Relaxed structures: F-43m ScPtSb(110) on Pnnm InS(100)

3 cells of ScPtSb(110) on 2 of InS(100), with [1-1-2] along [001]; the film is strained by +1.9% and −2.5% in the plane and +0.3% along its normal. The learned potential PET-MAD placed the film on the substrate, for up to three pairs of terminations. DFT then relaxed up to 6 Å on each side of the interface, with the rest of the substrate held and the rest of the film rigid, and the same atoms of each slab alone.

The interface (40 In, 30 Pt, 40 S, 30 Sb and 30 Sc atoms), relaxed in r2SCAN+rVV10:
170
Lattice="7.9088 0 0 0 10.6999 0 0 0 60.48" pbc="T T F"
S 0.004 6.6 7.02
S 3.959 6.6 7.02
In 1.982 6.918 8.353
In 5.936 6.918 8.353
S 1.981 9.19 9.505
S 5.935 9.19 9.505
In 1.972 4.712 10.218
In 5.926 4.712 10.218
In 0.004 9.355 11.061
In 3.958 9.355 11.061
S 3.949 3.404 11.223
S 7.903 3.404 11.223
S 0.005 6.921 11.88
S 3.959 6.921 11.88
In 3.954 1.146 12.359
In 7.908 1.146 12.359
In 1.982 6.64 13.492
In 5.937 6.64 13.492
S 1.977 1.636 13.921
S 5.932 1.636 13.921
S 1.977 9.064 14.09
S 5.932 9.064 14.09
In 1.977 4.075 14.565
In 5.932 4.075 14.565
In 0 9.425 15.689
In 3.954 9.425 15.689
S 0 3.714 16.165
S 3.954 3.714 16.165
S 0 6.986 16.334
S 3.954 6.986 16.334
In 0 1.275 16.809
In 3.954 1.275 16.809
In 1.977 6.625 17.933
In 5.932 6.625 17.933
S 1.977 1.636 18.408
S 5.932 1.636 18.408
S 1.977 9.064 18.578
S 5.932 9.064 18.578
In 1.977 4.075 19.053
In 5.932 4.075 19.053
In 0 9.425 20.177
In 3.954 9.425 20.177
S 0 3.714 20.652
S 3.954 3.714 20.652
S 0 6.986 20.822
S 3.954 6.986 20.822
In 0 1.275 21.297
In 3.954 1.275 21.297
In 1.977 6.625 22.421
In 5.932 6.625 22.421
S 1.977 1.636 22.896
S 5.932 1.636 22.896
S 1.977 9.064 23.065
S 5.932 9.064 23.065
In 1.977 4.075 23.541
In 5.932 4.075 23.541
In 0 9.425 24.665
In 3.954 9.425 24.665
S 0.002 3.712 25.113
S 3.954 3.679 25.122
S 4.006 7.03 25.43
S 0.051 7.081 25.517
In 4.005 1.249 25.808
In 7.894 1.287 25.784
In 5.983 6.412 26.984
In 2.049 6.513 26.988
S 5.936 1.465 27.401
S 1.995 1.575 27.374
In 5.953 3.896 28.139
In 1.992 4.031 28.157
S 2.342 8.13 28.845
S 5.78 8.116 28.775
In 0.069 9.068 29.459
In 0.573 1.142 29.708
S 0.017 3.607 29.688
S 3.977 4.05 29.737
In 4.002 6.677 30.524
In 4.805 0.06 30.759
S 2.398 1.469 31.495
S 0.088 8.629 31.876
Sc 3.684 3.486 32.785
Sb 6.368 1.86 33.041
Sb 1.099 5.392 33.042
Pt 3.735 6.219 33.102
Sc 6.409 7.072 33.073
Sc 1.114 10.613 33.086
Pt 1.034 2.717 33.25
Sb 3.735 8.955 33.152
Pt 6.284 9.86 33.269
Sc 4.98 0.045 35.338
Pt 4.96 2.731 35.284
Sc 7.611 3.597 35.316
Sb 5.017 5.396 35.296
Pt 7.643 6.292 35.341
Sc 2.369 7.126 35.297
Sb 2.387 1.857 35.365
Sb 7.665 8.986 35.417
Pt 2.362 9.844 35.393
Sc 1.034 0.043 37.594
Sb 6.317 1.874 37.564
Pt 1.049 2.729 37.589
Sc 3.677 3.599 37.555
Sb 1.06 5.431 37.583
Pt 3.695 6.281 37.566
Sc 6.308 7.157 37.569
Sb 3.697 8.987 37.596
Pt 6.314 9.862 37.607
Sc 4.995 0.036 39.822
Sb 2.373 1.866 39.821
Pt 4.999 2.727 39.823
Sc 7.631 3.603 39.822
Sb 5.009 5.433 39.821
Pt 7.635 6.294 39.823
Sc 2.358 7.169 39.822
Sb 7.646 8.999 39.821
Pt 2.363 9.861 39.823
Sc 1.04 0.036 42.069
Sb 6.328 1.866 42.069
Pt 1.045 2.727 42.07
Sc 3.676 3.603 42.069
Sb 1.055 5.433 42.069
Pt 3.681 6.294 42.07
Sc 6.313 7.169 42.069
Sb 3.691 8.999 42.069
Pt 6.317 9.861 42.07
Sc 4.995 0.036 44.317
Sb 2.373 1.866 44.316
Pt 4.999 2.727 44.318
Sc 7.631 3.603 44.317
Sb 5.009 5.433 44.316
Pt 7.635 6.294 44.318
Sc 2.358 7.169 44.317
Sb 7.646 8.999 44.316
Pt 2.363 9.861 44.318
Sc 1.04 0.036 46.564
Sb 6.328 1.866 46.564
Pt 1.045 2.727 46.566
Sc 3.676 3.603 46.564
Sb 1.055 5.433 46.564
Pt 3.681 6.294 46.566
Sc 6.313 7.169 46.564
Sb 3.691 8.999 46.564
Pt 6.317 9.861 46.566
Sc 4.995 0.036 48.812
Sb 2.373 1.866 48.812
Pt 4.999 2.727 48.813
Sc 7.631 3.603 48.812
Sb 5.009 5.433 48.812
Pt 7.635 6.294 48.813
Sc 2.358 7.169 48.812
Sb 7.646 8.999 48.812
Pt 2.363 9.861 48.813
Sb 6.347 1.862 51.045
Sb 1.074 5.429 51.045
Sb 3.711 8.996 51.045
Sc 1.023 0.044 51.069
Pt 1.032 2.733 51.055
Sc 3.659 3.61 51.069
Pt 3.669 6.3 51.055
Sc 6.296 7.177 51.069
Pt 6.305 9.867 51.055
Pt 4.944 2.791 53.118
Pt 7.581 6.357 53.118
Pt 2.308 9.924 53.118
Sc 4.945 0.099 53.215
Sc 7.582 3.665 53.215
Sc 2.309 7.232 53.215
Sb 2.312 1.956 53.489
Sb 4.948 5.522 53.489
Sb 7.584 9.089 53.489

The strained slab of F-43m ScPtSb(110) alone (30 Pt, 30 Sb and 30 Sc atoms), relaxed in r2SCAN+rVV10:
90
Lattice="7.9088 0 0 0 10.6999 0 0 0 33.6" pbc="T T F"
Sb 6.283 1.916 6.517
Sb 1.011 5.482 6.517
Sb 3.647 9.049 6.517
Sc 1.028 0.056 6.784
Sc 3.664 3.623 6.784
Sc 6.3 7.19 6.784
Pt 1.062 2.742 6.899
Pt 3.698 6.308 6.899
Pt 6.334 9.875 6.899
Sc 7.646 3.543 8.919
Sc 2.373 7.109 8.919
Sc 5.009 10.676 8.919
Sb 2.428 1.797 8.952
Pt 4.996 2.691 8.964
Sb 5.064 5.364 8.952
Pt 7.632 6.258 8.964
Sb 7.701 8.931 8.952
Pt 2.359 9.824 8.964
Sb 6.357 1.805 11.175
Pt 1.086 2.665 11.186
Sc 3.706 3.544 11.19
Sb 1.085 5.372 11.175
Pt 3.722 6.231 11.186
Sc 6.342 7.111 11.189
Sb 3.721 8.938 11.176
Pt 6.358 9.798 11.186
Sc 1.07 10.678 11.19
Sb 2.412 1.798 13.423
Pt 5.038 2.66 13.425
Sc 7.67 3.535 13.423
Sb 5.049 5.365 13.423
Pt 7.675 6.226 13.425
Sc 2.398 7.102 13.423
Sb 7.685 8.932 13.423
Pt 2.402 9.793 13.425
Sc 5.034 10.668 13.423
Sb 6.367 1.798 15.671
Pt 1.084 2.66 15.672
Sc 3.716 3.535 15.671
Sb 1.094 5.365 15.671
Pt 3.72 6.226 15.672
Sc 6.352 7.102 15.671
Sb 3.731 8.932 15.671
Pt 6.357 9.793 15.672
Sc 1.079 10.668 15.671
Sb 2.412 1.798 17.918
Pt 5.038 2.66 17.92
Sc 7.67 3.535 17.919
Sb 5.049 5.365 17.918
Pt 7.675 6.226 17.92
Sc 2.398 7.102 17.919
Sb 7.685 8.932 17.918
Pt 2.402 9.793 17.92
Sc 5.034 10.668 17.919
Sb 6.367 1.798 20.166
Pt 1.084 2.66 20.167
Sc 3.716 3.535 20.166
Sb 1.094 5.365 20.166
Pt 3.72 6.226 20.167
Sc 6.352 7.102 20.166
Sb 3.731 8.932 20.166
Pt 6.357 9.793 20.167
Sc 1.079 10.668 20.166
Sb 2.412 1.798 22.413
Pt 5.038 2.66 22.415
Sc 7.67 3.535 22.414
Sb 5.049 5.365 22.413
Pt 7.675 6.226 22.415
Sc 2.398 7.102 22.414
Sb 7.685 8.932 22.413
Pt 2.402 9.793 22.415
Sc 5.034 10.668 22.414
Sb 6.386 1.795 24.647
Sb 1.114 5.361 24.647
Sb 3.75 8.928 24.647
Pt 1.072 2.666 24.657
Sc 3.699 3.543 24.671
Pt 3.708 6.232 24.657
Sc 6.335 7.109 24.671
Pt 6.344 9.799 24.657
Sc 1.062 10.676 24.671
Pt 4.984 2.723 26.72
Pt 7.62 6.29 26.72
Pt 2.347 9.856 26.72
Sc 4.985 0.031 26.817
Sc 7.621 3.598 26.817
Sc 2.348 7.164 26.817
Sb 2.351 1.888 27.09
Sb 4.987 5.455 27.09
Sb 7.624 9.021 27.09
